Relaxed structures: Fm-3m Pt(100) on Cmcm CaPtO3(010)

6 cells of Pt(100) on 2 of CaPtO3(010), with [03-1] along [100]; the film is strained by +4.2% and −4.5% in the plane and +0.0% along its normal. The learned potential PET-MAD placed the film on the substrate, for up to three pairs of terminations. DFT then relaxed up to 6 Å on each side of the interface, with the rest of the substrate held and the rest of the film rigid, and the same atoms of each slab alone.

The interface (Ca20O60Pt56), relaxed in r2SCAN+rVV10:
136
Lattice="-6.284 0 0 -3.142 -7.3569 0 0 0 50.4" pbc="T T F"
Ca -7.861 -5.517 7.094
Ca -4.719 -5.517 7.094
O -4.711 -3.402 7.924
O -1.569 -3.402 7.924
O -4.712 -0.277 7.925
O -1.57 -0.277 7.925
O -6.289 -5.518 8.483
O -3.147 -5.518 8.483
Pt -6.281 -3.63 9.202
Pt -3.139 -3.63 9.202
Pt -6.283 -0.048 9.202
Pt -3.141 -0.048 9.202
O -6.284 -1.839 10.01
O -3.142 -1.839 10.01
O -7.854 -7.064 10.487
O -4.712 -7.064 10.487
O -7.853 -3.971 10.486
O -4.711 -3.971 10.486
Ca -6.284 -5.519 11.646
Ca -3.142 -5.519 11.646
Ca -4.712 -1.839 11.686
Ca -1.57 -1.839 11.686
O -6.284 -3.331 12.862
O -3.142 -3.331 12.862
O -6.284 -0.347 12.862
O -3.142 -0.347 12.862
O -7.855 -5.518 13.315
O -4.713 -5.518 13.315
Pt -4.713 -3.679 14.133
Pt -1.571 -3.679 14.133
Pt -4.713 0 14.133
Pt -1.571 0 14.133
O -4.713 -1.839 14.951
O -1.571 -1.839 14.951
O -6.284 -7.009 15.404
O -3.142 -7.009 15.404
O -6.284 -4.026 15.404
O -3.142 -4.026 15.404
Ca -7.855 -5.518 16.583
Ca -4.713 -5.518 16.583
Ca -6.284 -1.839 16.607
Ca -3.142 -1.839 16.607
O -4.713 -3.331 17.787
O -1.571 -3.331 17.787
O -4.713 -0.347 17.787
O -1.571 -0.347 17.787
O -6.284 -5.518 18.239
O -3.142 -5.518 18.239
Pt -6.284 -3.679 19.057
Pt -3.142 -3.679 19.057
Pt -3.142 0 19.057
Pt 0 0 19.057
O -6.284 -1.839 19.875
O -3.142 -1.839 19.875
O -7.855 -7.009 20.328
O -4.713 -7.009 20.328
O -7.855 -4.026 20.328
O -4.713 -4.026 20.328
Ca -6.284 -5.518 21.508
Ca -3.142 -5.518 21.508
Ca -4.713 -1.839 21.531
Ca -1.571 -1.839 21.531
O -6.284 -3.331 22.711
O -3.142 -3.331 22.711
O -6.284 -0.347 22.711
O -3.142 -0.347 22.711
O -7.855 -5.518 23.164
O -4.713 -5.518 23.164
Pt -4.713 -3.679 23.982
Pt -1.571 -3.679 23.982
Pt -4.713 0 23.982
Pt -1.571 0 23.982
O -4.713 -1.839 24.799
O -1.571 -1.839 24.799
O -6.284 -7.009 25.253
O -3.142 -7.009 25.253
O -6.284 -4.026 25.253
O -3.142 -4.026 25.253
Ca -7.855 -5.518 26.431
Ca -4.713 -5.518 26.421
Ca -6.284 -1.84 26.465
Ca -3.142 -1.84 26.464
O -4.715 -3.353 27.613
O -1.572 -3.363 27.61
O -4.713 -0.316 27.611
O -1.57 -0.327 27.613
O -6.276 -5.519 28.093
O -3.151 -5.517 28.093
Pt -6.279 -7.327 28.887
Pt -3.146 -7.325 28.886
Pt -6.281 -3.712 28.886
Pt -3.148 -3.709 28.887
O -6.285 -1.84 29.616
O -3.143 -1.84 29.625
O -4.712 -7.079 30.115
O -7.853 -7.029 30.101
O -7.859 -4.008 30.101
O -4.715 -3.958 30.115
Ca -1.565 -1.948 31.136
Ca -4.721 -1.733 31.136
Pt -7.383 -6.774 33.577
Pt -4.714 -5.526 33.586
Pt -2.045 -4.276 33.576
Pt -5.776 -3.08 33.611
Pt -0.51 -0.614 33.612
Pt -3.143 -1.847 33.659
Pt -5.508 -7.354 35.525
Pt -2.878 -6.129 35.522
Pt -6.55 -4.922 35.522
Pt -3.921 -3.697 35.525
Pt -1.298 -2.461 35.553
Pt -4.989 -1.234 35.553
Pt -7.34 -6.754 37.48
Pt -4.715 -5.526 37.47
Pt -2.089 -4.298 37.48
Pt -5.751 -3.075 37.484
Pt -3.144 -1.848 37.473
Pt -0.536 -0.621 37.484
Pt -2.882 -6.139 39.426
Pt -6.547 -4.913 39.426
Pt -3.929 -3.687 39.426
Pt -1.311 -2.461 39.426
Pt -4.976 -1.235 39.426
Pt -2.358 -0.009 39.426
Pt -7.331 -6.754 41.384
Pt -4.713 -5.528 41.384
Pt -2.094 -4.302 41.384
Pt -5.76 -3.076 41.384
Pt -3.142 -1.85 41.384
Pt -0.523 -0.624 41.384
Pt -2.88 -6.141 43.298
Pt -6.545 -4.915 43.298
Pt -3.927 -3.689 43.298
Pt -1.308 -2.463 43.298
Pt -4.974 -1.237 43.298
Pt -2.356 -0.011 43.298

The strained slab of Fm-3m Pt(100) alone (Pt36), relaxed in r2SCAN+rVV10:
36
Lattice="-6.284 0 0 -3.142 -7.3569 0 0 0 23.04" pbc="T T F"
Pt -7.333 -6.752 6.692
Pt -4.715 -5.525 6.692
Pt -2.097 -4.3 6.693
Pt -5.761 -3.073 6.693
Pt -3.141 -1.846 6.692
Pt -0.525 -0.621 6.692
Pt -2.883 -6.139 8.604
Pt -6.548 -4.913 8.604
Pt -3.93 -3.687 8.604
Pt -1.311 -2.461 8.604
Pt -4.977 -1.234 8.604
Pt -2.359 -0.008 8.604
Pt -7.335 -6.754 10.546
Pt -4.717 -5.528 10.546
Pt -2.098 -4.302 10.546
Pt -5.764 -3.075 10.546
Pt -3.145 -1.849 10.546
Pt -0.527 -0.623 10.546
Pt -2.884 -6.141 12.497
Pt -6.549 -4.915 12.497
Pt -3.931 -3.689 12.497
Pt -1.313 -2.463 12.497
Pt -4.978 -1.237 12.497
Pt -2.36 -0.011 12.497
Pt -7.333 -6.756 14.454
Pt -4.715 -5.53 14.454
Pt -2.096 -4.304 14.454
Pt -5.762 -3.078 14.454
Pt -3.144 -1.852 14.454
Pt -0.525 -0.626 14.454
Pt -2.881 -6.143 16.369
Pt -6.547 -4.917 16.369
Pt -3.929 -3.691 16.369
Pt -1.31 -2.465 16.369
Pt -4.976 -1.239 16.369
Pt -2.358 -0.013 16.369

The interface (Ca20O60Pt56), relaxed in r2SCAN+rVV10:
136
Lattice="-6.284 0 0 -3.142 -7.3569 0 0 0 50.4" pbc="T T F"
Ca -6.28 -1.836 7.249
Ca -3.138 -1.836 7.249
O -4.714 -3.326 7.875
O -1.572 -3.326 7.875
O -4.712 -0.351 7.873
O -1.57 -0.351 7.873
O -6.293 -5.515 8.304
O -3.151 -5.515 8.304
Pt -6.283 -7.262 9.143
Pt -3.141 -7.262 9.143
Pt -6.283 -3.77 9.145
Pt -3.141 -3.77 9.145
O -6.283 -1.837 9.895
O -3.141 -1.837 9.895
O -7.855 -6.965 10.396
O -4.713 -6.965 10.396
O -7.855 -4.069 10.396
O -4.713 -4.069 10.396
Ca -6.284 -5.518 11.637
Ca -3.142 -5.518 11.637
Ca -4.712 -1.84 11.563
Ca -1.57 -1.84 11.563
O -6.284 -3.331 12.79
O -3.142 -3.331 12.79
O -6.284 -0.347 12.79
O -3.142 -0.347 12.79
O -7.855 -5.518 13.243
O -4.713 -5.518 13.243
Pt -4.713 -3.679 14.061
Pt -1.571 -3.679 14.061
Pt -4.713 0 14.061
Pt -1.571 0 14.061
O -4.713 -1.839 14.879
O -1.571 -1.839 14.879
O -6.284 -7.009 15.332
O -3.142 -7.009 15.332
O -6.284 -4.026 15.332
O -3.142 -4.026 15.332
Ca -7.855 -5.518 16.511
Ca -4.713 -5.518 16.511
Ca -6.284 -1.839 16.535
Ca -3.142 -1.839 16.535
O -4.713 -3.331 17.715
O -1.571 -3.331 17.715
O -4.713 -0.347 17.715
O -1.571 -0.347 17.715
O -6.284 -5.518 18.168
O -3.142 -5.518 18.168
Pt -6.284 -3.679 18.985
Pt -3.142 -3.679 18.985
Pt -3.142 0 18.985
Pt 0 0 18.985
O -6.284 -1.839 19.803
O -3.142 -1.839 19.803
O -7.855 -7.009 20.256
O -4.713 -7.009 20.256
O -7.855 -4.026 20.256
O -4.713 -4.026 20.256
Ca -6.284 -5.518 21.436
Ca -3.142 -5.518 21.436
Ca -4.713 -1.839 21.459
Ca -1.571 -1.839 21.459
O -6.284 -3.331 22.639
O -3.142 -3.331 22.639
O -6.284 -0.347 22.639
O -3.142 -0.347 22.639
O -7.855 -5.518 23.092
O -4.713 -5.518 23.092
Pt -4.713 -3.679 23.91
Pt -1.571 -3.679 23.91
Pt -4.713 0 23.91
Pt -1.571 0 23.91
O -4.713 -1.839 24.728
O -1.571 -1.839 24.728
O -6.284 -7.009 25.181
O -3.142 -7.009 25.181
O -6.284 -4.026 25.181
O -3.142 -4.026 25.181
Ca -7.855 -5.517 26.402
Ca -4.714 -5.519 26.402
Ca -6.285 -1.839 26.362
Ca -3.142 -1.841 26.362
O -4.714 -3.3 27.546
O -1.573 -3.299 27.546
O -4.714 -0.38 27.545
O -1.571 -0.381 27.546
O -6.284 -5.519 28.067
O -3.142 -5.519 28.064
Pt -6.286 -3.611 28.817
Pt -3.144 -3.617 28.819
Pt -6.284 -0.063 28.819
Pt -3.143 -0.069 28.817
O -6.285 -1.838 29.617
O -3.147 -1.842 29.617
O -7.858 -6.991 30.043
O -4.712 -6.991 30.048
O -7.859 -4.045 30.048
O -4.713 -4.045 30.043
Ca -6.286 -5.518 30.929
Ca -3.144 -5.52 30.999
Pt -3.887 -7.355 33.433
Pt -2.396 -3.704 33.434
Pt -6.087 -2.494 33.432
Pt -3.34 -1.208 33.432
Pt -7.599 -6.143 33.492
Pt -4.968 -4.915 33.493
Pt -5.742 -6.76 35.393
Pt -3.142 -5.53 35.407
Pt -6.826 -4.299 35.394
Pt -4.193 -3.064 35.361
Pt -1.571 -1.851 35.375
Pt -5.234 -0.638 35.361
Pt -7.588 -6.144 37.329
Pt -4.982 -4.917 37.329
Pt -2.371 -3.692 37.333
Pt -6.026 -2.468 37.317
Pt -3.402 -1.236 37.317
Pt -0.772 -0.012 37.333
Pt -5.761 -6.757 39.273
Pt -3.143 -5.531 39.273
Pt -6.808 -4.305 39.273
Pt -4.19 -3.079 39.273
Pt -1.572 -1.852 39.273
Pt -5.237 -0.626 39.273
Pt -7.592 -6.146 41.231
Pt -4.974 -4.92 41.231
Pt -2.355 -3.693 41.231
Pt -6.021 -2.467 41.231
Pt -3.403 -1.241 41.231
Pt -0.784 -0.015 41.231
Pt -5.759 -6.759 43.145
Pt -3.141 -5.533 43.145
Pt -6.806 -4.307 43.145
Pt -4.188 -3.08 43.145
Pt -1.57 -1.854 43.145
Pt -5.235 -0.628 43.145

The interface (Ca20O60Pt56), relaxed in r2SCAN+rVV10:
136
Lattice="-6.284 0 0 -3.142 -7.3569 0 0 0 51.2" pbc="T T F"
O -6.283 -3.398 6.566
O -3.141 -3.398 6.566
Pt -4.713 -3.554 7.716
Pt -1.571 -3.554 7.716
O -4.711 -1.85 8.669
O -1.569 -1.85 8.669
O -6.284 -4.149 8.992
O -3.142 -4.149 8.992
Ca -7.857 -5.347 10.232
Ca -4.715 -5.347 10.232
Ca -6.282 -1.95 10.2
Ca -3.14 -1.95 10.2
O -4.713 -0.29 11.312
O -1.571 -0.29 11.312
O -4.711 -3.321 11.424
O -1.569 -3.321 11.424
O -6.287 -5.512 11.831
O -3.145 -5.512 11.831
Pt -6.284 -7.352 12.626
Pt -3.142 -7.352 12.626
Pt -6.283 -3.675 12.672
Pt -3.141 -3.675 12.672
O -6.284 -1.839 13.459
O -3.142 -1.839 13.459
O -7.855 -7.009 13.912
O -4.713 -7.009 13.912
O -7.855 -4.026 13.912
O -4.713 -4.026 13.912
Ca -6.284 -5.518 15.092
Ca -3.142 -5.518 15.092
Ca -4.713 -1.839 15.115
Ca -1.571 -1.839 15.115
O -6.284 -3.331 16.295
O -3.142 -3.331 16.295
O -6.284 -0.347 16.295
O -3.142 -0.347 16.295
O -7.855 -5.518 16.748
O -4.713 -5.518 16.748
Pt -4.713 -3.679 17.566
Pt -1.571 -3.679 17.566
Pt -4.713 0 17.566
Pt -1.571 0 17.566
O -4.713 -1.839 18.384
O -1.571 -1.839 18.384
O -6.284 -7.009 18.837
O -3.142 -7.009 18.837
O -6.284 -4.026 18.837
O -3.142 -4.026 18.837
Ca -7.855 -5.518 20.017
Ca -4.713 -5.518 20.017
Ca -6.284 -1.839 20.04
Ca -3.142 -1.839 20.04
O -4.713 -3.331 21.22
O -1.571 -3.331 21.22
O -4.713 -0.347 21.22
O -1.571 -0.347 21.22
O -6.284 -5.518 21.673
O -3.142 -5.518 21.673
Pt -6.284 -3.679 22.49
Pt -3.142 -3.679 22.49
Pt -3.142 0 22.49
Pt 0 0 22.49
O -6.284 -1.839 23.308
O -3.142 -1.839 23.308
O -7.855 -7.009 23.761
O -4.713 -7.009 23.761
O -7.855 -4.026 23.761
O -4.713 -4.026 23.761
Ca -6.284 -5.518 24.941
Ca -3.142 -5.518 24.941
Ca -4.713 -1.839 24.964
Ca -1.571 -1.839 24.964
O -6.284 -3.331 26.144
O -3.142 -3.331 26.144
O -6.284 -0.347 26.144
O -3.142 -0.347 26.144
O -7.855 -5.518 26.597
O -4.713 -5.518 26.597
Pt -4.713 -3.66 27.423
Pt -1.571 -3.657 27.422
Pt -4.713 -0.013 27.394
Pt -1.571 -0.012 27.396
O -4.718 -1.835 28.253
O -1.573 -1.834 28.255
O -6.283 -7.038 28.644
O -3.141 -7.038 28.641
O -6.282 -3.962 28.704
O -3.142 -3.96 28.705
Ca -7.844 -5.573 29.761
Ca -4.685 -5.576 29.807
Ca -6.287 -1.704 29.929
Ca -3.152 -1.701 29.913
O -6.285 -5.404 31.201
O -3.09 -5.445 31.211
O -4.731 -0.601 31.245
O -1.588 -0.522 31.181
Pt -6.304 -7.074 32.301
Pt -3.191 -7.131 32.325
O -4.737 -6.167 33.126
O -7.856 -6.352 33.345
Pt -6.622 -1.373 34.482
Pt -7.844 -4.819 34.807
Pt -2.759 -2.529 34.83
Pt -4.168 -0.371 34.782
Pt -5.343 -3.649 34.92
Pt -4.214 -6.067 35.018
Pt -2.012 -0.664 36.708
Pt -8.801 -6.83 36.839
Pt -6.215 -5.601 36.841
Pt -7.224 -3.106 36.765
Pt -4.605 -1.898 36.847
Pt -3.513 -4.344 36.865
Pt -4.37 -6.211 38.759
Pt -8 -4.976 38.804
Pt -5.385 -3.739 38.775
Pt -2.736 -2.514 38.762
Pt -6.474 -1.311 38.76
Pt -3.828 -0.087 38.768
Pt -8.793 -6.819 40.721
Pt -6.175 -5.593 40.721
Pt -3.557 -4.367 40.721
Pt -7.222 -3.141 40.721
Pt -4.604 -1.915 40.721
Pt -1.986 -0.689 40.721
Pt -4.34 -6.208 42.678
Pt -8.006 -4.982 42.678
Pt -5.388 -3.756 42.678
Pt -2.769 -2.53 42.678
Pt -6.435 -1.304 42.678
Pt -3.817 -0.078 42.678
Pt -8.791 -6.822 44.592
Pt -6.173 -5.595 44.592
Pt -3.554 -4.369 44.592
Pt -7.22 -3.143 44.592
Pt -4.602 -1.917 44.592
Pt -1.983 -0.691 44.592
